Relaxed crystal structures

TaPt2 (Pnma), relaxed in r2SCAN:
{"group": "Pnma", "cell": {"a": 5.719, "b": 3.922, "c": 8.522}, "sites": [["Ta", "4c", 0.6463, 0.25, 0.0916], ["Pt", "4c", 0.1247, 0.25, 0.7343], ["Pt", "4c", 0.13, 0.25, 0.0811]]}

TaIr2 (Pnma), no spin, relaxed in r2SCAN:
{"group": "Pnma", "cell": {"a": 5.559, "b": 3.946, "c": 8.364}, "sites": [["Ta", "4c", 0.652, 0.25, 0.0967], ["Ir", "4c", 0.112, 0.25, 0.7424], ["Ir", "4c", 0.1349, 0.25, 0.0794]]}
